Relaxed structures from a DFT study of randomly placed B atoms on Si sites in TiSi2 (Fddd); 2.9 per 100 lattice sites, or 4% of the Si sites

They can include metastable forms, forms that only their symmetry keeps from distorting, and reference structures, such as a clean host or a free molecule. Many lattices were held, and may come from another functional. Learned potentials proposed many of the starting structures, and made any amorphous part.

A periodic cell (6 B, 134 Si and 70 Ti atoms), relaxed in PBEsol with the lattice free:
210
Lattice="-4.7555 -12.2183 4.2327 4.7685 4.0725 12.7118 -11.8801 8.1393 4.2237" pbc="T T T"
Si -1.202 -3.351 2.086
Si -3.577 0.86 2.105
Ti -3.535 -1.994 2.158
Si -1.279 -0.703 2.253
Si -4.645 2.755 4.086
Ti -4.749 -8.162 4.242
Si -2.381 -6.799 4.229
Si -4.749 -5.408 4.216
Ti -7.119 -4.069 4.215
Ti -2.379 -4.023 4.219
Si -4.709 -2.701 4.241
Si -7.114 -1.331 4.217
B -2.402 -1.323 4.237
Ti -4.732 -0.009 4.2
Ti 0.052 0.005 4.216
Si -2.361 1.153 4.231
Si -7.107 1.345 4.22
Si -9.504 2.735 4.232
Ti -7.134 4.08 4.235
Si -9.534 5.42 4.234
Si -4.674 -10.941 4.4
Si -3.478 -0.746 6.226
Si -3.577 -8.958 6.35
B -8.313 -8.864 6.35
Si -5.981 -7.498 6.324
Ti -8.317 -6.174 6.347
Ti -3.574 -6.129 6.346
Si -5.947 -4.795 6.338
Si -1.204 -4.772 6.345
Si -3.582 -3.389 6.349
Ti -10.693 -2.043 6.349
Ti -5.939 -2.045 6.34
Ti -1.224 -2.028 6.312
Si -13.068 -0.7 6.343
Si -8.31 -0.711 6.34
Si -10.689 0.707 6.344
Si -5.91 0.697 6.329
Ti -13.074 2.041 6.335
Ti -8.309 2.037 6.343
Ti -3.557 2.031 6.314
Ti 1.213 1.989 6.31
Si -5.909 3.35 6.316
Si -10.696 3.397 6.349
Si -1.193 3.373 6.34
Si -3.551 4.768 6.337
Ti -10.707 6.181 6.345
Ti -5.949 -10.198 6.395
Si -10.646 -7.489 6.38
Si -10.685 -4.802 6.353
Si -8.313 -3.396 6.35
Si -1.196 0.711 6.351
Si -8.312 4.785 6.354
Ti -5.939 6.107 6.358
Si 0.988 -0.807 6.505
Ti -7.154 -8.187 8.408
Si -2.393 -2.772 8.448
Si -4.73 -1.325 8.429
Si 0.003 1.329 8.429
Si 2.408 2.702 8.44
Si -11.947 5.453 8.417
Si -9.481 6.733 8.43
Si -4.778 -9.489 8.477
Ti -2.385 -8.162 8.468
Si -9.509 -6.811 8.484
Si -4.768 -6.836 8.453
Si -11.897 -5.409 8.478
Si -7.137 -5.428 8.459
Si -2.38 -5.423 8.467
Ti -14.281 -4.061 8.533
Ti -9.51 -4.074 8.48
Ti -4.761 -4.089 8.464
Ti -0.007 -4.069 8.476
Si -11.868 -2.745 8.476
Si -7.124 -2.741 8.471
Si -14.251 -1.322 8.46
Si -9.497 -1.332 8.467
Ti -11.875 0.001 8.464
Ti -7.12 0.006 8.454
Ti -2.36 -0.027 8.495
Si -9.499 1.337 8.466
Si -4.723 1.321 8.462
Si -11.888 2.744 8.459
Si -7.11 2.75 8.453
Si -2.37 2.717 8.461
Ti -9.507 4.082 8.472
Ti -4.746 4.074 8.463
Ti 0.021 4.051 8.466
Si -7.123 5.412 8.476
Si -2.367 5.402 8.467
Si -0.157 -1.325 8.651
B -9.289 8.245 9.901
Si 1.183 0.649 10.508
Si -3.563 -7.439 10.584
Ti -5.933 -6.112 10.583
Ti -1.183 -6.103 10.592
Si -8.312 -4.78 10.594
Si -3.551 -4.774 10.585
Si -13.109 -4.713 10.626
B -15.362 -3.396 10.632
Si -10.703 -3.382 10.626
Si -5.933 -3.374 10.59
Si -1.186 -3.276 10.586
Ti -13.065 -2.035 10.56
Ti -8.322 -2.044 10.596
Ti -3.553 -2.029 10.558
Ti 1.194 -2.028 10.601
Si -10.695 -0.71 10.594
Si -5.918 -0.702 10.56
B -1.216 -0.676 10.585
Si -13.082 0.698 10.577
Si -8.309 0.698 10.582
Si -3.502 0.664 10.602
Ti -10.697 2.035 10.583
Ti -5.931 2.031 10.579
Ti -1.164 1.983 10.576
Si -8.308 3.379 10.584
Si -3.549 3.364 10.576
Si 1.223 3.357 10.591
Si -10.725 4.771 10.564
Si -5.927 4.799 10.591
Si -1.17 4.756 10.576
Ti -3.557 6.12 10.583
Ti -8.321 6.16 10.595
Si -5.954 7.48 10.623
Si -14.357 -2.702 12.509
Si -2.268 -1.304 12.56
Ti -0.005 -0.024 12.62
Ti -9.452 8.179 12.569
Si -2.36 -6.855 12.717
Si -9.514 -5.395 12.71
Si -4.731 -5.421 12.711
Si -0.001 -5.412 12.73
Ti -7.119 -4.075 12.715
Ti -2.353 -4.075 12.704
Si 0.021 -2.757 12.705
Si -4.714 -2.739 12.696
Si -11.89 -1.378 12.745
Si -7.095 -1.351 12.678
Ti -9.503 0 12.704
Ti -4.736 -0.003 12.691
Si -11.88 1.306 12.7
Si -7.118 1.343 12.701
Si -2.357 1.337 12.711
Si 2.37 1.339 12.672
Si -9.505 2.746 12.703
Si -4.735 2.736 12.696
Si 0.023 2.721 12.7
Ti -7.122 4.081 12.702
Ti -2.363 4.072 12.698
Ti 2.392 4.072 12.743
Si -9.529 5.417 12.691
Si -4.732 5.409 12.701
Si 0.004 5.379 12.696
Si -7.112 6.802 12.71
Si -2.361 6.811 12.699
Ti -4.736 8.193 12.728
Ti -11.95 -4.048 12.768
Si -9.514 -2.718 12.754
Ti -3.538 -6.115 14.845
Si -5.907 -4.777 14.835
Si -8.283 -3.366 14.846
Si -3.547 -3.372 14.83
Si 1.194 -3.37 14.827
Ti -5.919 -2.035 14.815
Ti -1.177 -2.029 14.797
Si -13.068 -0.689 14.806
Si -8.249 -0.679 14.77
Si -3.519 -0.715 14.784
Si 1.196 -0.678 14.803
Si -10.682 0.698 14.83
Si -5.907 0.709 14.82
Si -1.141 0.71 14.807
Ti -8.307 2.036 14.823
Ti -3.542 2.035 14.819
Si -10.696 3.368 14.823
Si -5.924 3.371 14.816
Si -1.157 3.379 14.81
Si -8.312 4.792 14.812
Si -3.545 4.771 14.82
Ti -5.924 6.106 14.814
Ti -1.171 6.117 14.8
Si -3.539 7.446 14.826
Si -8.316 7.476 14.767
Ti -8.246 10.16 14.767
Si -1.163 -7.426 14.869
Si -1.195 -4.802 14.865
Ti -10.719 -2.069 14.941
Si -5.939 8.746 14.865
Si -2.345 -2.74 16.923
Si -4.708 -1.339 16.933
Si -9.324 -1.241 16.854
Ti -11.863 -0.058 16.941
Ti -7.098 0.01 16.947
Si -4.721 1.333 16.944
Si -7.107 2.745 16.937
Ti -9.488 4.072 16.931
Ti -4.732 4.074 16.937
Si -7.113 5.4 16.933
Si -9.489 6.816 16.92
Ti -7.128 8.132 16.938
Si -7.163 10.877 16.949
Ti -4.703 -4.102 16.999
Si -7.069 -2.744 16.96
Si -9.49 1.344 16.958
Si -2.439 -5.384 17.09
B -10.993 -2.167 17.545
Ti -8.307 -2.045 19.061
Si -10.708 -0.675 19.13
Si -8.297 0.7 19.089
Ti -10.687 2.011 19.083

A periodic cell (6 B, 134 Si and 70 Ti atoms), relaxed in PBEsol with the lattice free:
210
Lattice="-11.8719 -4.0756 0.0055 2.3645 -12.21 8.465 -2.3774 8.1427 12.7052" pbc="T T T"
Ti -10.677 -6.125 2.101
Si -8.289 -4.811 2.088
Si -10.674 -3.383 2.123
Si -5.931 -3.394 2.099
Si -1.18 -3.38 2.09
Ti -8.311 -2.047 2.129
Ti -3.558 -2.041 2.112
Si -5.948 -0.713 2.113
Si -1.184 -0.708 2.111
Ti -9.502 -8.154 4.202
Si -7.122 -6.82 4.246
Si -2.392 -6.816 4.221
Si -9.494 -5.411 4.22
Si -4.754 -5.426 4.218
Si 0.017 -5.39 4.197
Ti -11.879 -4.069 4.241
Ti -7.124 -4.078 4.22
Ti -2.381 -4.074 4.217
Si -4.758 -2.741 4.224
Si -0.001 -2.739 4.215
Si -2.381 -1.327 4.232
Ti -4.759 0.001 4.237
Si -2.392 1.343 4.242
Si -9.51 -2.736 4.254
Si -11.885 -1.331 4.278
Si -7.138 -1.322 4.256
Si -8.306 -11.517 6.341
Ti -10.69 -10.186 6.342
Ti -5.945 -10.182 6.343
Si -8.291 -8.86 6.307
Si -3.574 -8.949 6.341
Si 1.188 -8.851 6.347
Si -10.678 -7.447 6.343
Si -5.92 -7.448 6.345
Si -1.206 -7.45 6.347
Si -5.933 -4.774 6.348
Si -1.185 -4.783 6.335
Si -8.297 -3.386 6.337
Si -3.562 -3.367 6.348
Ti -1.186 -2.034 6.347
Ti -8.311 -6.109 6.351
Ti -3.567 -6.112 6.351
Si -10.682 -4.763 6.356
Ti -10.659 -2.012 6.422
Ti -5.932 -2.036 6.354
Si -3.565 -0.683 6.359
Si -10.699 0.708 6.364
Si -5.952 0.704 6.374
Si -1.185 0.717 6.367
Ti -3.567 2.088 6.367
Si -1.235 3.417 6.402
Si -8.375 -0.73 6.46
Si -2.481 -10.922 8.336
Ti -4.736 -12.192 8.412
Si -7.184 -2.68 8.448
B -9.337 -1.348 8.357
Ti -4.732 4.091 8.414
Si -9.504 -14.952 8.47
Si -2.394 -13.566 8.476
Si -7.11 -13.547 8.455
Ti -9.506 -12.213 8.472
Ti -0.013 -12.213 8.461
Si -7.13 -10.879 8.462
Si -9.497 -9.463 8.452
Si -4.773 -9.46 8.464
Si -0.025 -9.483 8.464
Ti -7.135 -8.136 8.461
Ti -2.393 -8.149 8.465
Si -9.506 -6.788 8.467
Si -4.751 -6.809 8.481
Si -0.013 -6.804 8.471
Si -11.876 -5.392 8.472
Si -7.134 -5.388 8.468
Si -2.383 -5.396 8.473
Ti -4.759 -4.058 8.474
Ti -0.008 -4.06 8.462
Ti -9.507 -4.008 8.463
Si -11.862 -2.716 8.507
Si -2.383 -2.727 8.471
Si -4.767 -1.315 8.487
Ti -11.84 -0.054 8.501
Ti -7.138 -0.003 8.508
Ti -2.381 0.005 8.475
Si -9.505 1.123 8.499
Si -4.761 1.359 8.482
Si -2.37 2.723 8.51
Si -7.236 2.756 8.616
Ti -8.366 -1.955 10.538
Si -13.085 0.729 10.548
Si -5.988 4.724 10.537
Si -8.318 -12.925 10.596
Si -5.943 -11.518 10.575
Si -1.218 -11.497 10.56
Ti -8.319 -10.174 10.586
Ti -3.569 -10.184 10.566
Ti 1.181 -10.18 10.588
Si -10.688 -8.847 10.583
Si -5.944 -8.837 10.59
Si -1.196 -8.849 10.596
Si -8.318 -7.42 10.588
Si -3.55 -7.423 10.618
Si 1.167 -7.444 10.598
Ti -10.692 -6.105 10.59
Ti -5.95 -6.088 10.593
Ti -1.204 -6.109 10.607
Si -3.574 -4.769 10.601
Si -8.327 -4.724 10.583
Si -10.69 -3.357 10.576
Si -1.194 -3.365 10.592
Si -5.971 -3.334 10.586
Ti -3.573 -2.028 10.599
Si -5.971 -0.699 10.631
Si -1.185 -0.68 10.592
Si -3.558 0.708 10.604
Si -8.316 0.837 10.628
Ti -10.674 2.029 10.574
Ti -5.946 2.044 10.61
B -8.322 3.357 10.586
Si -3.583 3.378 10.574
Ti -3.561 6.098 10.561
Ti -1.169 2.067 10.651
Si -10.787 -0.731 10.774
Si -9.411 2.758 12.587
Ti -7.148 4.048 12.638
Ti -7.128 -12.218 12.721
Si -9.509 -10.881 12.703
Si -4.766 -10.872 12.71
Si -7.131 -9.476 12.719
Si -2.405 -9.47 12.701
Ti -9.5 -8.135 12.71
Ti -4.762 -8.134 12.716
Si -7.131 -6.799 12.714
Si -9.503 -5.384 12.702
Si -4.754 -5.403 12.725
Si -0.004 -5.379 12.7
Ti -7.139 -4.054 12.716
Ti -2.383 -4.069 12.72
Ti -11.877 -4.016 12.705
Si -9.54 -2.702 12.668
Si -4.776 -2.725 12.724
Si -0.006 -2.713 12.706
B -11.88 -1.336 12.708
Si -2.376 -1.322 12.709
Ti -4.75 0.003 12.715
Si -11.851 1.215 12.691
Si -7.101 1.331 12.709
Si -2.336 1.381 12.734
Si -4.748 2.738 12.704
Ti -11.868 4.052 12.7
Ti -2.37 4.071 12.669
Si -9.499 5.415 12.714
Si -4.775 5.405 12.669
Si -2.371 6.796 12.688
Ti -0.033 -8.119 12.763
Si -2.292 -6.843 12.842
Si -7.225 -1.3 12.827
Ti -9.469 -0.02 12.779
Ti -10.707 -2.003 14.75
Si -12.96 -0.739 14.669
Ti -10.701 -10.184 14.808
Si -8.314 -8.843 14.841
Si -3.568 -8.83 14.825
B -1.197 -7.459 14.823
Si -10.695 -7.441 14.83
Si -5.959 -7.447 14.843
Ti -8.328 -6.092 14.822
Ti -3.572 -6.122 14.841
Si -1.206 -4.883 14.828
Si -10.684 -4.751 14.809
Si -5.957 -4.756 14.841
Si -3.574 -3.385 14.845
Si -8.32 -3.216 14.835
Ti -1.197 -2.044 14.826
B -8.294 -0.71 14.826
Si -3.566 -0.704 14.823
Si -10.636 0.679 14.845
Si -5.986 0.654 14.806
Si -1.193 0.695 14.836
Ti -8.318 1.99 14.807
Ti -3.569 2.033 14.817
Si -5.951 3.365 14.797
Ti -5.95 -10.182 14.861
Ti -5.964 -2.03 14.861
Si -0.114 -6.843 16.793
Si -9.396 -1.323 16.784
Si -9.504 -9.519 16.93
Si -4.772 -6.798 16.929
Si -11.868 -5.413 16.937
Si -7.134 -5.434 16.932
Ti -9.491 -4.076 16.931
Ti -0.012 -4.084 16.928
Si -11.85 -2.727 16.92
Si -2.382 -2.739 16.942
Si -4.749 -1.322 16.939
Ti -7.148 -0.037 16.893
Ti -2.376 0.004 16.939
Ti -7.116 -8.186 16.997
Si -9.484 -6.828 16.954
Si -2.421 -5.389 16.956
Ti -4.783 -4.052 16.998
Si -7.039 -2.801 17.07
Si -10.685 -8.855 19.043
Si -8.264 -4.737 19.026
Ti -3.58 -2.049 19.041
Si -8.265 -7.488 19.086
Ti -10.688 -6.114 19.057
Ti -5.948 -6.114 19.055
Si -3.63 -4.744 19.089
B -5.954 -3.391 19.057
Si -1.195 -3.381 19.052

A periodic cell (6 B, 134 Si and 70 Ti atoms), relaxed in PBEsol with the lattice free:
210
Lattice="-11.8732 0.0009 -4.2252 -2.378 -12.2132 8.4629 -2.3801 8.1393 12.6895" pbc="T T T"
Si -10.777 0.754 -2.238
Ti -10.695 -2.016 -2.115
Si -8.322 -0.672 -2.11
Si -11.87 -5.4 0.03
Si -11.859 -2.737 0.02
Si -7.119 -2.708 -0.009
Si -9.496 -1.329 0.005
Si -4.753 -1.315 0.008
Ti -11.866 0.002 -0.017
Ti -7.128 0.072 0.004
Ti -2.361 0.109 0.023
Si -9.485 1.345 0.008
Ti -9.477 -4.078 0.07
Si -13.083 -4.78 2.114
B -8.31 -4.77 2.123
Si -5.981 -3.399 2.094
Ti -8.324 -2.094 2.116
Ti -13.07 -2.041 2.122
Ti -3.575 -2.04 2.119
Si -10.687 -0.706 2.114
Si -5.947 -0.687 2.119
Si -1.215 -0.705 2.117
Si -13.07 0.697 2.1
Si -8.312 0.708 2.148
Si -3.604 0.697 2.131
Ti -10.695 2.031 2.105
Ti -5.973 2.051 2.068
Si -13.064 3.367 2.093
Ti -10.722 -6.13 2.177
Si -10.658 -3.429 2.158
Si -12.983 -7.426 2.3
Si -9.428 -5.389 4.128
Ti -9.487 -8.127 4.232
B -11.879 -6.798 4.231
Si -7.118 -6.83 4.243
Si -4.75 -5.407 4.238
Ti -11.877 -4.139 4.233
Ti -7.156 -4.096 4.172
Ti -2.381 -4.064 4.235
Si -9.511 -2.736 4.248
Si -4.777 -2.732 4.228
Si -11.879 -1.361 4.234
Si -7.141 -1.349 4.209
Si -2.394 -1.329 4.244
Ti -9.504 0.003 4.236
Si -11.875 1.329 4.226
Si -2.363 1.337 4.182
Si -9.465 2.737 4.204
Si -4.726 2.76 4.165
Ti -11.874 4.065 4.216
Ti -7.123 4.053 4.203
Si -11.876 -9.407 4.276
Ti -4.778 0.017 4.283
Si -7.032 1.291 4.344
Si -10.796 -7.384 6.19
Ti -13.04 -6.127 6.286
Ti -8.334 -6.111 6.329
Si -10.655 -4.79 6.328
Si -5.954 -4.759 6.33
Si -13.053 -3.389 6.343
Si -8.305 -3.369 6.333
Si -3.58 -3.37 6.346
Ti -5.944 -1.98 6.344
Si -8.276 -0.667 6.32
B -5.947 0.727 6.339
Ti -13.068 2.033 6.344
Ti -3.572 2.019 6.301
Si -5.934 3.218 6.318
Si -10.679 3.36 6.335
Si -13.063 4.77 6.342
Si -8.295 4.755 6.341
Ti -10.677 6.098 6.343
Si -8.298 -11.502 6.354
Ti -10.673 -10.156 6.403
Ti -5.917 -10.154 6.424
Si -13.061 -8.861 6.36
Si -5.97 -7.434 6.355
Ti -3.584 -6.119 6.358
Ti -10.689 -2.035 6.354
Si -13.07 -0.706 6.353
Si -3.607 -0.669 6.366
Si -10.693 0.701 6.353
Ti -8.31 2.019 6.357
Si -8.431 -8.868 6.47
Si -3.659 -8.885 6.485
Si -4.85 1.294 8.316
Si -14.27 -9.489 8.426
B -4.789 -9.453 8.449
Ti -11.864 -8.155 8.42
Si -9.522 -6.971 8.416
Si -14.24 -6.808 8.443
Si -2.353 -5.493 8.435
Si -11.86 -5.415 8.43
Si -7.136 -5.433 8.448
Ti -7.108 0.024 8.407
Si -2.397 2.725 8.437
Ti -4.759 4.065 8.445
Si -2.38 5.4 8.449
B -2.338 -10.912 8.453
Si -7.14 -10.811 8.472
B -9.524 -9.43 8.453
Ti -7.136 -8.164 8.454
Ti -2.39 -8.24 8.497
Si -4.751 -6.96 8.458
Ti -14.254 -4.07 8.464
Ti -9.499 -4.076 8.454
Ti -4.759 -4.095 8.456
Si -2.381 -2.756 8.46
Si -11.879 -2.742 8.467
Si -7.124 -2.734 8.451
Si -14.258 -1.33 8.477
Si -9.49 -1.328 8.455
Si -4.752 -1.344 8.475
Ti -11.881 0 8.471
Ti -2.379 -0.003 8.453
Si -14.265 1.329 8.461
Si -9.509 1.336 8.472
Si -11.878 2.741 8.474
Si -7.147 2.766 8.471
Ti -14.251 4.083 8.467
Ti -9.507 4.077 8.468
Si -11.889 5.419 8.462
Si -7.121 5.402 8.46
Si -9.503 6.812 8.465
Si -14.257 6.963 8.464
Ti -3.574 -10.186 10.425
Si -10.602 -8.896 10.437
Si -5.844 -8.894 10.43
Si -3.592 0.714 10.544
Si -13.044 -7.458 10.554
Si -8.305 -7.433 10.554
Si -3.548 -7.438 10.567
Ti -10.68 -6.123 10.556
Ti -5.931 -6.121 10.558
Si -13.052 -4.786 10.567
Si -8.313 -4.784 10.568
Si -3.55 -4.789 10.56
Si -10.685 -3.372 10.578
Si -5.94 -3.376 10.573
Ti -13.066 -2.042 10.592
Ti -8.314 -2.042 10.58
Ti -3.564 -2.047 10.578
Si -10.685 -0.702 10.587
Si -5.952 -0.703 10.572
Si -13.076 0.702 10.595
Si -8.314 0.703 10.576
Ti -10.689 2.04 10.61
Ti -5.937 2.029 10.561
Si -13.063 3.377 10.604
Si -8.339 3.356 10.611
Si -3.568 3.364 10.565
Si -10.703 4.783 10.592
Si -5.934 4.778 10.577
Ti -8.308 6.114 10.577
Ti -3.552 6.108 10.58
Si -5.91 7.47 10.601
Ti -4.759 -8.146 12.657
Si -11.867 -6.823 12.678
Si -7.13 -6.823 12.676
Si -14.248 -5.407 12.685
Si -9.502 -5.414 12.686
Si -4.754 -5.409 12.681
Ti -11.88 -4.069 12.696
Ti -7.13 -4.071 12.695
Si -14.267 -2.726 12.726
Si -9.502 -2.741 12.706
Si -4.759 -2.738 12.701
Si -11.879 -1.325 12.71
Si -7.133 -1.324 12.708
Ti -14.264 0.009 12.74
Ti -9.508 0.016 12.712
Ti -4.757 0.007 12.696
Si -11.901 1.328 12.718
Si -7.138 1.348 12.703
Si -4.756 2.746 12.692
Ti -7.127 4.083 12.697
Si -4.741 5.443 12.696
Si -9.602 2.785 12.833
Si -5.95 -7.456 14.788
Ti -8.309 -6.118 14.805
Ti -3.561 -6.117 14.794
Si -15.421 -4.79 14.807
Si -10.681 -4.773 14.811
Si -5.935 -4.775 14.812
Si -13.055 -3.364 14.819
Si -8.299 -3.355 14.832
Si -3.564 -3.374 14.821
Ti -10.682 -2.026 14.829
Ti -5.939 -2.035 14.833
Si -13.054 -0.709 14.834
Si -8.33 -0.695 14.843
Si -3.577 -0.71 14.837
Si -5.936 0.706 14.832
Si -10.697 0.838 14.819
Ti -8.324 2.046 14.829
Ti -3.568 2.034 14.821
Si -5.944 3.368 14.81
Si -3.563 4.779 14.813
Ti -15.454 -2.049 14.902
Si -7.126 -5.402 16.932
Ti -9.5 -4.072 16.934
Ti -4.76 -4.065 16.946
Ti -14.259 -4.045 16.914
Si -11.885 -2.726 16.945
Si -7.112 -2.749 16.98
Si -9.517 -1.328 16.981
Si -4.766 -1.313 16.991
Ti -7.118 -0.007 16.962
Si -4.733 1.31 16.972
Si -5.833 -3.326 19.163
